Relaxed point defects in SrCaLaBiO6 (Pc)

Each is one defect in a periodic cell, named by the atoms that it adds and removes. Nearby atoms may have rearranged, and its site needn't be the most stable one. Unless it was free, the lattice is the bulk crystal's, which may come from another functional.

Ca in place of one O atom (Bi8Ca9La8O47Sr8, charge +4), loosely relaxed in r2SCAN:
80
Lattice="-11.696 0 0.0186 -5.8469 6.0679 -8.3902 -5.8469 -6.0679 -8.3902" pbc="T T T"
O -13.517 -0.256 -15.246
O -19.389 -0.354 -15.103
Bi -14.583 1.456 -14.691
Ca -11.66 -1.467 -14.632
Bi -20.38 1.423 -14.559
O -16.303 0.343 -14.258
O -10.471 0.419 -14.116
Sr -20.231 -1.548 -12.682
O -14.025 1.217 -12.665
La -11.747 1.841 -12.71
La -17.256 1.683 -12.58
Sr -14.715 -1.272 -12.523
O -19.699 1.018 -12.52
O -17.844 -1.867 -12.425
O -12.251 -1.694 -12.398
Ca -8.42 3.015 -11.782
O -10.058 -2.818 -11.057
O -15.96 3.25 -10.99
O -16.422 0.19 -10.926
O -10.371 2.681 -10.789
O -15.67 -2.716 -10.695
Bi -17.562 4.481 -10.487
Bi -11.661 4.47 -10.455
Bi -11.672 -1.679 -10.42
Bi -17.403 -1.591 -10.384
Ca -14.575 1.454 -10.434
Ca -8.96 0.931 -10.044
O -7.104 2.713 -9.967
O -18.581 -3.311 -9.928
O -7.436 -0.557 -9.875
O -13.184 -0.352 -9.868
O -12.989 2.958 -9.856
O -12.758 -3.224 -9.657
O -10.414 -0.697 -9.065
O -16.984 4.72 -8.483
O -10.799 4.705 -8.538
O -16.777 -1.337 -8.368
La -14.543 4.272 -8.406
Sr -17.499 -4.882 -8.332
O -9.324 -4.226 -8.288
La -8.43 -1.979 -8.252
La -14.497 -1.894 -8.327
Sr -5.884 1.196 -8.346
Sr -11.771 1.4 -8.335
O -15.213 1.861 -8.327
La -8.525 4.116 -8.311
Sr -11.734 -4.998 -8.238
O -15.138 -4.256 -8.143
O -9.318 1.847 -8.107
O -12.984 2.859 -6.791
O -7.668 -0.322 -6.722
O -13.531 -0.213 -6.745
O -12.844 -3.461 -6.556
O -6.966 -3.441 -6.593
O -7.032 2.654 -6.556
Bi -14.585 1.627 -6.381
Ca -11.562 4.498 -6.3
Ca -11.647 -1.533 -6.207
Ca -5.731 -1.495 -6.196
Bi -8.712 1.439 -6.149
O -4.594 0.463 -5.874
O -9.831 -2.867 -5.821
O -15.77 3.255 -5.841
O -10.438 0.309 -5.676
O -9.879 3.106 -5.614
O -3.853 -2.862 -5.446
Sr -14.632 -0.662 -4.424
O -13.882 1.593 -4.328
La -5.709 1.846 -4.295
O -7.984 1.205 -4.173
O -12.381 -1.951 -4.1
O -6.417 -1.92 -4.057
Sr -8.804 -1.287 -4.145
La -11.485 1.829 -4.106
O -4.724 0.091 -2.786
O -10.655 0.205 -2.504
Ca -8.673 1.426 -1.991
Ca -2.905 1.438 -2.043
O -1.927 -0.67 -1.902
O -7.428 -0.375 -1.478

Ca in place of one O atom (Bi8Ca9La8O47Sr8, charge -2), loosely relaxed in r2SCAN:
80
Lattice="-11.696 0 0.0186 -5.8469 6.0679 -8.3902 -5.8469 -6.0679 -8.3902" pbc="T T T"
O -19.292 -0.503 -15.3
O -13.417 -0.133 -15.149
Ca -11.64 -1.432 -14.554
Bi -20.434 1.43 -14.501
O -16.28 0.456 -14.206
O -10.402 0.019 -13.412
Sr -20.042 -1.874 -13.334
O -14.004 1.294 -12.684
La -17.453 1.935 -12.677
La -11.687 1.939 -12.637
O -12.598 -2.073 -12.534
O -17.826 -1.762 -12.508
Sr -14.813 -1.14 -12.457
O -19.522 1.063 -12.344
O -9.889 -2.616 -11.398
Ca -9.461 -0.371 -11.422
O -16.652 0.423 -10.91
O -15.877 -2.669 -10.771
O -15.785 3.51 -10.824
O -10.601 1.356 -10.738
Ca -8.792 -4.427 -10.551
Bi -11.912 -1.512 -10.538
Ca -14.626 1.531 -10.507
Ca -14.47 -4.546 -10.429
Bi -17.565 -1.401 -10.449
Ca -8.468 1.782 -10.292
O -13.803 -0.507 -10.072
O -18.69 -3.114 -10.036
O -7.652 -0.327 -9.878
O -12.941 2.912 -9.854
O -6.853 3.057 -9.774
O -12.788 -3.205 -9.71
Sr -17.544 -4.691 -8.518
Sr -11.604 1.319 -8.488
La -14.425 4.208 -8.545
La -14.621 -1.9 -8.407
O -16.929 -1.244 -8.439
O -10.704 -1.073 -8.423
O -15.144 1.721 -8.365
O -10.623 4.949 -8.41
O -16.799 5.001 -8.43
Sr -11.757 -4.908 -8.254
O -9.319 -4.203 -8.304
O -15.21 -4.124 -8.299
Sr -5.826 1.266 -8.276
La -8.609 -1.81 -8.222
O -9.28 2.042 -8.203
La -8.453 4.412 -8.25
O -13.546 -0.392 -6.763
O -7.641 -0.171 -6.769
O -6.99 -3.383 -6.75
O -12.93 2.751 -6.717
O -7.03 2.753 -6.713
O -12.679 -3.468 -6.408
Bi -14.535 1.409 -6.431
Ca -11.47 4.572 -6.411
Bi -8.721 -4.495 -6.297
Ca -11.579 -1.455 -6.344
Ca -5.802 -1.495 -6.208
Bi -8.691 1.58 -6.231
O -15.859 3.038 -6.081
O -4.521 0.315 -5.877
O -9.714 -2.695 -5.849
O -10.436 0.471 -5.748
O -9.83 3.235 -5.636
O -4.111 -2.813 -5.386
O -13.808 1.454 -4.404
Sr -14.583 -1.015 -4.25
O -8.027 1.252 -4.254
La -5.663 1.884 -4.311
O -6.577 -1.841 -4.15
Sr -8.815 -1.135 -4.154
La -11.444 1.914 -4.152
O -12.199 -1.719 -4.036
O -4.681 0.406 -2.842
O -10.578 0.402 -2.548
Bi -5.646 -1.528 -2.155
Bi -11.606 -1.372 -2.042
O -1.699 -0.291 -1.693
O -7.331 -0.338 -1.592

Ca in place of one O atom (Bi8Ca9La8O47Sr8, charge +3, atomic moments summing to 0.8 μB), loosely relaxed in r2SCAN:
80
Lattice="-11.696 0 0.0186 -5.8469 6.0679 -8.3902 -5.8469 -6.0679 -8.3902" pbc="T T T"
O -19.344 -0.316 -15.155
O -13.485 -0.258 -15.248
Bi -14.557 1.44 -14.69
Ca -11.66 -1.49 -14.633
Bi -20.359 1.443 -14.591
O -16.286 0.34 -14.268
O -10.429 0.393 -14.132
O -14.016 1.214 -12.659
La -11.721 1.814 -12.726
Sr -20.248 -1.51 -12.64
O -19.643 1.034 -12.581
La -17.249 1.701 -12.617
O -12.316 -1.829 -12.478
Sr -14.697 -1.271 -12.479
O -17.86 -1.85 -12.429
Ca -8.431 2.968 -11.74
O -10.005 -2.861 -11.036
O -15.959 3.258 -11.005
O -16.474 0.226 -10.914
O -10.395 2.614 -10.779
O -15.693 -2.709 -10.693
Bi -11.602 -1.526 -10.472
Bi -17.567 4.473 -10.501
Bi -11.656 4.457 -10.457
Ca -14.48 -4.602 -10.403
Bi -17.428 -1.575 -10.386
Ca -14.604 1.472 -10.43
O -18.551 -3.338 -9.953
O -7.518 -0.593 -9.938
Ca -9.079 0.874 -9.899
O -7.126 2.703 -9.937
O -12.716 -3.143 -9.758
O -13.325 -0.325 -9.843
O -13.008 2.977 -9.842
O -10.471 -0.817 -8.661
O -16.992 4.705 -8.495
O -10.8 4.725 -8.545
La -14.458 -1.87 -8.389
O -16.795 -1.317 -8.379
Sr -5.881 1.201 -8.352
La -14.536 4.302 -8.4
Sr -17.482 -4.89 -8.344
Sr -11.719 -4.945 -8.305
O -9.284 -4.291 -8.291
La -8.449 -2.027 -8.251
Sr -11.868 1.362 -8.321
O -15.224 1.903 -8.312
La -8.517 4.128 -8.307
O -15.131 -4.26 -8.172
O -9.432 1.913 -8.054
O -7.675 -0.298 -6.776
O -13.522 -0.186 -6.752
O -12.999 2.882 -6.79
O -6.939 -3.455 -6.587
O -12.849 -3.409 -6.63
O -7.072 2.666 -6.642
Bi -14.596 1.642 -6.363
Ca -11.582 -1.5 -6.307
Ca -11.552 4.499 -6.303
Ca -5.739 -1.478 -6.201
Bi -8.72 1.448 -6.139
O -4.592 0.467 -5.861
O -9.801 -2.873 -5.836
O -4.069 3.262 -5.818
O -10.414 0.305 -5.587
O -9.878 3.107 -5.545
O -3.862 -2.883 -5.428
Sr -14.594 -0.703 -4.458
O -13.857 1.562 -4.332
O -7.948 1.182 -4.186
La -5.677 1.886 -4.222
O -12.377 -1.988 -4.118
O -6.414 -1.948 -4.057
Sr -8.801 -1.278 -4.138
La -11.479 1.841 -4.069
O -4.694 0.052 -2.789
O -10.639 0.201 -2.474
Ca -2.882 1.425 -2.064
O -1.925 -0.69 -1.926
O -7.419 -0.362 -1.509

Ca in place of one O atom (Bi8Ca9La8O47Sr8, charge -1, atomic moments summing to 0.9 μB), loosely relaxed in r2SCAN:
80
Lattice="-11.696 0 0.0186 -5.8469 6.0679 -8.3902 -5.8469 -6.0679 -8.3902" pbc="T T T"
O -19.339 -0.428 -15.237
O -13.404 -0.119 -15.167
Ca -11.627 -1.432 -14.581
Bi -20.4 1.427 -14.482
O -16.29 0.464 -14.208
O -10.304 0.084 -13.553
Sr -20.023 -1.914 -13.31
O -14.022 1.287 -12.683
La -17.409 1.945 -12.661
La -11.729 1.944 -12.652
O -12.551 -2.011 -12.54
O -17.8 -1.777 -12.497
Sr -14.803 -1.163 -12.44
O -19.551 1.08 -12.41
Ca -9.474 -0.375 -11.457
O -9.886 -2.606 -11.406
O -16.661 0.421 -10.912
O -10.628 1.336 -10.776
O -15.789 3.5 -10.831
O -15.872 -2.691 -10.714
Ca -8.792 -4.424 -10.554
Bi -11.912 -1.516 -10.501
Ca -14.625 1.52 -10.499
Ca -14.472 -4.568 -10.409
Bi -17.564 -1.407 -10.441
Ca -8.493 1.785 -10.312
O -13.806 -0.515 -10.051
O -7.002 -3.108 -10.034
O -7.672 -0.325 -9.925
O -12.947 2.921 -9.863
O -6.867 3.048 -9.794
O -12.817 -3.204 -9.689
Sr -17.569 -4.709 -8.503
Sr -11.609 1.331 -8.492
La -14.439 4.203 -8.549
La -14.624 -1.899 -8.393
O -16.928 -1.233 -8.437
O -10.707 -1.071 -8.415
O -15.149 1.728 -8.366
O -16.803 4.979 -8.44
O -10.64 4.953 -8.392
Sr -11.738 -4.897 -8.265
O -9.316 -4.19 -8.307
Sr -5.834 1.28 -8.286
O -15.202 -4.206 -8.192
La -8.608 -1.798 -8.23
O -9.277 2.036 -8.215
La -8.459 4.406 -8.246
O -13.546 -0.387 -6.774
O -7.636 -0.171 -6.762
O -6.998 -3.373 -6.731
O -12.949 2.785 -6.732
O -7.033 2.762 -6.709
O -12.719 -3.472 -6.418
Bi -14.537 1.411 -6.436
Ca -11.478 4.583 -6.391
Bi -8.728 -4.498 -6.304
Ca -11.581 -1.445 -6.337
Ca -5.795 -1.487 -6.227
Bi -8.692 1.582 -6.234
O -15.858 3.041 -6.079
O -4.511 0.31 -5.863
O -9.743 -2.716 -5.828
O -10.428 0.466 -5.744
O -9.834 3.236 -5.64
O -4.06 -2.866 -5.454
O -13.798 1.456 -4.411
La -5.666 1.899 -4.312
O -6.52 -1.856 -4.157
Sr -8.783 -1.145 -4.154
Sr -14.584 -1.009 -4.243
O -8.032 1.27 -4.242
La -11.426 1.898 -4.142
O -12.206 -1.728 -4.043
O -4.695 0.417 -2.828
O -10.572 0.389 -2.536
Bi -5.632 -1.527 -2.13
Bi -11.614 -1.38 -2.048
O -1.706 -0.296 -1.698
O -7.327 -0.347 -1.573

Ca in place of one Bi atom (Bi7Ca9La8O48Sr8, charge -3), loosely relaxed in r2SCAN:
80
Lattice="-11.696 0 0.0186 -5.8469 6.0679 -8.3902 -5.8469 -6.0679 -8.3902" pbc="T T T"
O -19.328 -0.486 -15.242
O -13.627 -0.335 -15.176
Ca -17.456 -1.505 -14.671
Ca -11.662 -1.481 -14.667
Ca -20.386 1.454 -14.654
Bi -14.561 1.504 -14.663
O -16.314 0.428 -14.18
O -10.614 0.368 -14.161
Sr -20.495 -1.123 -12.655
O -13.817 1.254 -12.694
La -11.401 1.888 -12.74
Sr -14.635 -1.188 -12.577
La -17.501 1.858 -12.62
O -12.258 -1.874 -12.463
O -19.586 1.205 -12.504
O -18.114 -1.815 -12.45
O -15.855 -2.735 -11.053
O -16.448 0.281 -11.004
O -10.606 0.282 -11.012
O -9.924 -2.672 -10.935
O -15.792 3.373 -10.886
O -9.926 3.385 -10.878
Bi -17.459 -1.507 -10.457
Bi -11.617 -1.495 -10.473
Ca -14.522 1.498 -10.485
Ca -8.688 1.461 -10.458
O -12.698 -3.237 -9.962
O -18.597 -3.221 -9.905
O -13.348 -0.42 -9.936
O -7.469 -0.4 -9.882
O -12.774 2.899 -9.856
O -6.91 2.867 -9.911
O -16.73 -1.271 -8.479
O -10.859 -1.205 -8.49
O -16.778 4.841 -8.47
O -10.869 4.824 -8.497
O -15.133 -4.171 -8.422
La -8.594 -1.899 -8.383
Sr -17.506 1.203 -8.366
Sr -11.724 1.205 -8.382
La -8.599 4.194 -8.426
La -14.437 4.265 -8.351
Sr -11.807 -4.873 -8.279
Sr -17.42 -4.808 -8.298
O -9.345 -4.253 -8.272
O -15.095 1.838 -8.259
O -9.335 1.841 -8.263
La -14.393 -2.043 -8.228
O -7.708 -0.28 -6.826
O -7.026 2.685 -6.754
O -7.044 -3.368 -6.747
O -12.792 -3.257 -6.746
O -13.533 -0.288 -6.712
O -12.78 2.597 -6.598
Ca -11.579 -1.486 -6.28
Ca -5.784 -1.467 -6.277
Bi -14.541 1.503 -6.255
Bi -8.693 1.509 -6.281
O -9.759 -2.793 -5.789
O -4.628 0.453 -5.834
O -4.114 -2.779 -5.698
O -10.411 0.422 -5.746
O -15.686 3.216 -5.748
O -9.815 3.216 -5.732
O -7.933 1.247 -4.315
Sr -14.625 -1.267 -4.228
Sr -8.805 -1.198 -4.161
O -13.878 1.258 -4.246
La -11.557 1.892 -4.201
La -5.647 1.876 -4.18
O -12.206 -1.803 -4.06
O -6.434 -1.792 -4.062
O -4.73 0.263 -2.662
O -10.596 0.275 -2.645
Bi -11.615 -1.497 -2.064
Bi -5.777 -1.501 -2.089
Ca -8.694 1.52 -2.117
Ca -2.85 1.481 -2.065
O -7.486 -0.367 -1.599
O -1.653 -0.397 -1.587

Ca in place of one Bi atom (Bi7Ca9La8O48Sr8, charge -2, atomic moments summing to 0.9 μB), loosely relaxed in r2SCAN:
80
Lattice="-11.696 0 0.0186 -5.8469 6.0679 -8.3902 -5.8469 -6.0679 -8.3902" pbc="T T T"
O -19.337 -0.476 -15.26
O -13.621 -0.327 -15.171
Ca -17.454 -1.507 -14.67
Ca -11.658 -1.482 -14.666
Bi -14.573 1.505 -14.668
Ca -20.364 1.43 -14.634
O -16.324 0.43 -14.182
O -10.615 0.401 -14.16
O -13.841 1.252 -12.689
La -11.476 1.836 -12.686
Sr -14.639 -1.198 -12.572
Sr -20.48 -1.137 -12.631
La -17.478 1.857 -12.587
O -12.252 -1.864 -12.462
O -19.57 1.204 -12.506
O -18.102 -1.82 -12.448
O -15.847 -2.735 -11.021
O -16.445 0.277 -10.991
O -10.597 0.277 -11.013
O -9.93 -2.682 -10.931
O -15.785 3.381 -10.876
O -9.929 3.376 -10.906
Bi -17.459 -1.509 -10.452
Bi -11.612 -1.498 -10.474
Ca -14.53 1.496 -10.48
Ca -8.68 1.464 -10.458
O -12.719 -3.23 -9.952
O -13.336 -0.405 -9.95
O -18.603 -3.217 -9.901
O -7.468 -0.404 -9.882
O -18.598 2.87 -9.894
O -12.767 2.891 -9.884
O -16.713 -1.278 -8.474
O -10.869 -1.207 -8.492
O -16.772 4.848 -8.465
O -10.872 4.82 -8.497
O -15.148 -4.16 -8.384
La -8.603 -1.897 -8.383
Sr -17.511 1.206 -8.366
Sr -11.713 1.215 -8.378
La -14.452 4.235 -8.383
La -8.592 4.192 -8.42
Sr -11.79 -4.867 -8.293
Sr -17.466 -4.821 -8.309
O -9.34 -4.253 -8.276
La -14.36 -1.977 -8.297
O -15.097 1.833 -8.26
O -9.323 1.844 -8.263
O -12.827 -3.23 -6.775
O -7.714 -0.28 -6.823
O -7.043 -3.371 -6.731
O -13.541 -0.291 -6.724
O -7.024 2.689 -6.743
O -12.79 2.609 -6.608
Ca -11.579 -1.469 -6.271
Ca -5.812 -1.453 -6.303
Bi -14.541 1.506 -6.256
Bi -8.695 1.513 -6.276
O -9.778 -2.803 -5.783
O -4.621 0.44 -5.832
O -4.113 -2.797 -5.714
O -10.409 0.424 -5.744
O -15.685 3.22 -5.747
O -9.821 3.216 -5.727
O -7.933 1.246 -4.308
O -13.875 1.252 -4.251
Sr -14.6 -1.245 -4.207
Sr -8.79 -1.205 -4.168
La -11.551 1.89 -4.202
La -5.647 1.878 -4.187
O -12.203 -1.803 -4.059
O -6.386 -1.818 -4.086
O -4.733 0.261 -2.663
O -10.595 0.278 -2.635
Bi -11.614 -1.492 -2.064
Bi -5.768 -1.502 -2.09
Ca -8.698 1.516 -2.12
Ca -2.85 1.481 -2.067
O -7.489 -0.374 -1.607
O -1.657 -0.4 -1.591

La in place of one O atom (Bi8Ca8La9O47Sr8, charge +1), loosely relaxed in r2SCAN:
80
Lattice="-11.696 0 0.0186 -5.8469 6.0679 -8.3902 -5.8469 -6.0679 -8.3902" pbc="T T T"
O -13.622 -0.265 -15.062
O -19.291 -0.471 -14.996
Ca -17.347 -1.554 -14.581
Bi -20.621 1.456 -14.585
Bi -14.652 1.562 -14.576
Ca -11.67 -1.497 -14.549
O -16.338 0.416 -14.041
O -10.572 0.222 -13.707
O -19.732 1.378 -12.671
Sr -20.333 -1.212 -12.557
O -13.87 1.355 -12.617
O -12.481 -2.079 -12.456
Sr -14.786 -0.856 -12.493
O -17.84 -2.032 -12.387
La -17.413 1.938 -12.393
La -11.528 1.868 -12.441
O -9.982 -2.739 -10.996
O -15.834 3.191 -11.017
O -16.452 0.228 -10.873
O -10.665 0.213 -10.808
O -9.967 3.35 -10.774
Bi -11.689 -1.61 -10.509
Ca -8.714 1.451 -10.476
O -15.616 -2.646 -10.447
Bi -17.453 -1.603 -10.377
Ca -14.514 1.567 -10.405
Bi -11.64 4.546 -10.35
O -7.546 -0.507 -10.183
O -13.394 -0.437 -10.066
O -12.869 -3.392 -10.027
O -18.621 2.829 -10.01
O -6.914 -3.289 -9.891
O -12.764 2.873 -9.742
La -14.946 -4.934 -9.447
La -8.657 -1.873 -8.503
O -11.01 -1.465 -8.522
Sr -17.531 1.167 -8.471
O -16.846 -1.324 -8.368
Sr -11.678 1.09 -8.391
La -8.614 4.182 -8.448
O -10.921 4.844 -8.383
Sr -11.652 -4.794 -8.257
La -14.472 -1.648 -8.347
O -9.392 1.857 -8.314
O -16.145 5.595 -8.302
Sr -6.354 -4.912 -8.17
O -9.273 -4.248 -8.231
O -15.123 1.727 -8.22
La -14.311 4.074 -8.065
O -7.628 -0.256 -7.199
O -13.187 -3.191 -7.093
O -7.048 2.769 -6.956
O -13.402 -0.213 -6.825
O -7.226 -3.227 -6.647
O -12.747 2.572 -6.542
Bi -8.604 1.419 -6.445
Ca -11.683 -1.592 -6.321
Ca -5.908 -1.452 -6.17
Bi -14.512 1.435 -6.245
O -10.344 0.316 -5.948
O -4.493 0.276 -5.83
O -15.624 3.199 -5.789
O -10.012 -2.905 -5.685
O -4.267 -2.889 -5.542
O -9.645 3.026 -5.4
O -7.496 0.889 -4.693
La -11.627 1.633 -4.361
Sr -8.838 -1.278 -4.18
O -13.999 1.18 -4.219
La -5.363 1.728 -4.207
O -12.248 -1.716 -4.128
Sr -2.97 -1.364 -4.133
O -6.463 -1.825 -3.903
Ca -8.375 2.5 -3.53
O -9.997 0.669 -2.991
O -4.769 0.234 -2.528
Bi -11.593 -1.455 -2.07
Ca -2.88 1.448 -2.04
O -7.507 -0.372 -1.353
O -1.781 -0.33 -1.37

La in place of one O atom (Bi8Ca8La9O47Sr8, charge +3), loosely relaxed in r2SCAN:
80
Lattice="-11.696 0 0.0186 -5.8469 6.0679 -8.3902 -5.8469 -6.0679 -8.3902" pbc="T T T"
O -13.385 -0.128 -15.261
O -19.04 -0.153 -15.121
Ca -17.242 -1.446 -14.693
Ca -11.677 -1.421 -14.62
Bi -20.241 1.469 -14.604
O -10.187 0.226 -14.287
O -16.123 0.462 -14.069
La -11.297 1.843 -12.833
O -13.694 1.243 -12.702
O -19.701 1.242 -12.616
O -12.251 -1.801 -12.462
Sr -20.331 -1.246 -12.458
La -17.356 1.793 -12.533
O -17.865 -1.643 -12.437
Sr -14.649 -1.103 -12.356
O -9.971 3.254 -11.3
O -15.962 3.294 -11.164
O -9.998 -2.655 -10.938
O -10.783 0.409 -10.924
O -16.399 0.366 -10.776
La -13.96 2.554 -10.83
O -15.754 -2.747 -10.642
Bi -11.67 -1.468 -10.476
Ca -8.774 1.546 -10.489
Bi -17.461 -1.485 -10.401
O -18.669 -3.172 -10.066
O -13.471 -0.421 -10.01
O -7.525 -0.376 -9.979
O -18.632 2.868 -10.022
O -12.751 -3.274 -9.928
Ca -15.162 0.371 -8.879
Sr -17.589 -4.779 -8.504
O -10.947 -1.254 -8.495
O -14.379 2.362 -8.455
O -17.056 4.83 -8.537
La -14.396 -2.343 -8.428
La -8.627 -1.871 -8.398
O -16.747 -1.23 -8.415
Sr -6.282 1.237 -8.363
La -8.426 4.329 -8.378
O -10.577 5.031 -8.421
Sr -11.504 -4.76 -8.275
O -15.003 -4.647 -8.289
O -9.167 -4.215 -8.317
O -9.201 1.934 -8.25
Sr -11.58 1.18 -8.222
La -14.758 4.759 -8.06
O -13.64 -0.176 -7.043
O -12.848 -3.323 -6.771
O -6.948 -3.302 -6.808
O -7.719 -0.226 -6.799
O -6.988 2.751 -6.614
O -12.531 2.619 -6.395
Bi -8.604 -4.492 -6.289
Ca -11.659 -1.451 -6.308
O -4.58 0.701 -6.266
Bi -14.385 1.698 -6.272
Ca -5.8 -1.422 -6.234
Bi -8.704 1.597 -6.222
O -15.617 -2.869 -5.982
O -9.812 -2.805 -5.887
O -15.515 3.418 -5.878
O -10.459 0.47 -5.843
O -9.746 3.245 -5.533
Sr -8.912 -1.064 -4.397
La -5.643 1.972 -4.351
Sr -14.591 -1.197 -4.26
O -7.878 1.206 -4.299
O -13.903 1.293 -4.296
O -12.264 -1.863 -4.18
La -11.542 1.977 -4.169
O -6.694 -2.224 -4.06
O -4.835 0.252 -2.904
O -10.681 0.287 -2.675
Bi -11.722 -1.476 -2.195
Ca -8.633 1.271 -2.161
Bi -5.64 -1.499 -2.066
Ca -2.937 1.496 -2.147
O -8.05 -0.987 -1.757
O -1.783 -0.409 -1.805

La in place of one O atom (Bi8Ca8La9O47Sr8, charge +5), relaxed in r2SCAN:
80
Lattice="-11.696 0 0.0186 -5.8469 6.0679 -8.3902 -5.8469 -6.0679 -8.3902" pbc="T T T"
O -13.464 -0.145 -15.418
O -19.166 -0.257 -15.024
Ca -17.271 -1.484 -14.71
Ca -11.728 -1.37 -14.655
Bi -20.288 1.465 -14.615
O -10.26 0.266 -14.285
O -16.182 0.422 -14.148
La -11.369 1.843 -12.899
O -13.66 1.084 -12.838
Sr -20.237 -1.243 -12.558
O -19.751 1.321 -12.616
La -17.375 1.82 -12.56
O -12.262 -1.783 -12.465
O -17.77 -1.614 -12.456
Sr -14.688 -1.218 -12.437
O -10.064 3.398 -11.177
O -9.947 -2.498 -10.936
O -11.03 0.599 -10.863
O -15.836 3.369 -10.936
La -14.127 1.93 -10.803
O -15.756 -2.759 -10.685
O -16.316 0.442 -10.708
Bi -11.688 -1.404 -10.484
Ca -8.864 1.537 -10.517
Bi -17.43 -1.459 -10.426
O -18.663 -3.135 -10.072
O -7.502 -0.33 -10.059
O -18.724 2.933 -10.07
O -13.578 -0.441 -9.967
O -12.707 -3.223 -9.922
Ca -15.265 0.328 -8.572
O -10.796 4.78 -8.616
Sr -17.567 -4.747 -8.502
La -8.64 -1.83 -8.494
O -10.933 -1.171 -8.518
La -8.449 4.291 -8.478
O -17.036 4.829 -8.515
La -14.343 -2.345 -8.443
O -16.767 -1.32 -8.436
Sr -6.351 1.301 -8.449
O -14.245 2.319 -8.425
Sr -11.645 -4.856 -8.299
O -14.98 -4.642 -8.301
O -9.283 -4.169 -8.343
O -9.14 1.892 -8.272
Sr -11.565 1.234 -8.18
La -14.74 4.699 -8.151
O -7.697 -0.259 -6.863
O -13.628 -0.2 -6.94
O -12.846 -3.363 -6.739
O -6.952 -3.32 -6.665
O -6.998 2.757 -6.61
Bi -8.666 -4.527 -6.356
O -4.563 0.754 -6.421
Ca -11.619 -1.475 -6.34
Ca -5.763 -1.38 -6.342
O -12.486 2.603 -6.304
Bi -8.681 1.533 -6.228
Bi -14.34 1.732 -6.237
O -15.649 -2.848 -5.944
O -15.506 3.455 -5.941
O -10.423 0.422 -5.804
O -9.858 -2.906 -5.735
O -9.764 3.173 -5.572
La -5.62 2.049 -4.463
Sr -14.48 -1.206 -4.28
Sr -8.953 -1.155 -4.32
O -7.788 1.119 -4.333
O -13.921 1.315 -4.269
O -12.131 -1.853 -4.172
La -11.505 1.935 -4.13
O -6.889 -2.4 -3.533
O -4.783 0.257 -3.073
O -10.526 0.242 -2.626
Bi -11.677 -1.461 -2.17
Bi -5.68 -1.345 -2.181
Ca -8.563 1.391 -2.218
Ca -2.945 1.559 -2.158
O -1.732 -0.35 -1.829
O -7.404 -0.475 -1.45

La in place of one O atom (Bi8Ca8La9O47Sr8, charge +2, atomic moments summing to 0.8 μB), loosely relaxed in r2SCAN:
80
Lattice="-11.696 0 0.0186 -5.8469 6.0679 -8.3902 -5.8469 -6.0679 -8.3902" pbc="T T T"
O -13.603 -0.255 -15.053
O -19.302 -0.388 -15.019
Ca -17.353 -1.543 -14.577
Ca -11.659 -1.495 -14.558
Bi -14.654 1.564 -14.576
Bi -20.533 1.411 -14.49
O -16.334 0.417 -14.035
O -10.479 0.231 -13.725
O -19.671 1.354 -12.613
O -13.871 1.363 -12.612
O -12.472 -2.068 -12.459
Sr -20.332 -1.269 -12.498
Sr -14.789 -0.855 -12.497
O -17.857 -2.025 -12.394
La -17.364 1.945 -12.35
La -11.555 1.865 -12.421
O -10.004 -2.758 -10.98
O -15.814 3.22 -10.982
O -16.449 0.227 -10.86
O -10.67 0.201 -10.83
O -9.975 3.335 -10.802
O -15.632 -2.641 -10.463
Bi -11.7 -1.615 -10.506
Ca -8.712 1.449 -10.453
Bi -17.467 -1.601 -10.383
Ca -14.516 1.56 -10.401
Bi -11.635 4.542 -10.361
O -7.56 -0.515 -10.166
O -13.398 -0.43 -10.074
O -12.907 -3.372 -10.011
O -18.609 2.827 -10.013
O -6.932 -3.278 -9.895
O -12.758 2.861 -9.778
La -14.941 -4.914 -9.453
La -8.671 -1.873 -8.485
O -11.052 -1.492 -8.509
Sr -17.539 1.171 -8.463
La -14.503 -1.617 -8.38
O -16.842 -1.321 -8.378
Sr -11.681 1.092 -8.385
La -8.618 4.185 -8.431
O -10.942 4.838 -8.386
Sr -11.627 -4.806 -8.313
O -9.397 1.865 -8.309
Sr -6.369 -4.899 -8.188
O -9.265 -4.255 -8.231
O -15.128 1.74 -8.222
O -16.113 5.667 -8.25
La -14.321 4.067 -8.109
O -7.626 -0.254 -7.191
O -13.264 -3.296 -7.104
O -7.052 2.776 -6.944
O -13.41 -0.222 -6.831
O -7.228 -3.227 -6.645
O -12.775 2.609 -6.568
Bi -8.611 1.418 -6.444
Ca -11.687 -1.589 -6.302
Ca -5.9 -1.463 -6.198
Bi -14.513 1.438 -6.248
O -10.36 0.316 -5.96
O -4.482 0.259 -5.83
O -15.629 3.2 -5.79
O -10.014 -2.9 -5.677
O -4.22 -2.945 -5.632
O -9.657 3.028 -5.406
O -7.507 0.892 -4.687
La -11.619 1.637 -4.359
Sr -8.811 -1.279 -4.167
O -13.994 1.191 -4.226
La -5.367 1.72 -4.224
O -12.244 -1.694 -4.107
Sr -2.975 -1.349 -4.13
O -6.408 -1.84 -3.936
Ca -8.375 2.516 -3.542
O -10.01 0.659 -2.98
O -4.775 0.236 -2.523
Bi -11.6 -1.445 -2.053
Ca -2.881 1.448 -2.046
O -7.524 -0.389 -1.386
O -1.796 -0.342 -1.382
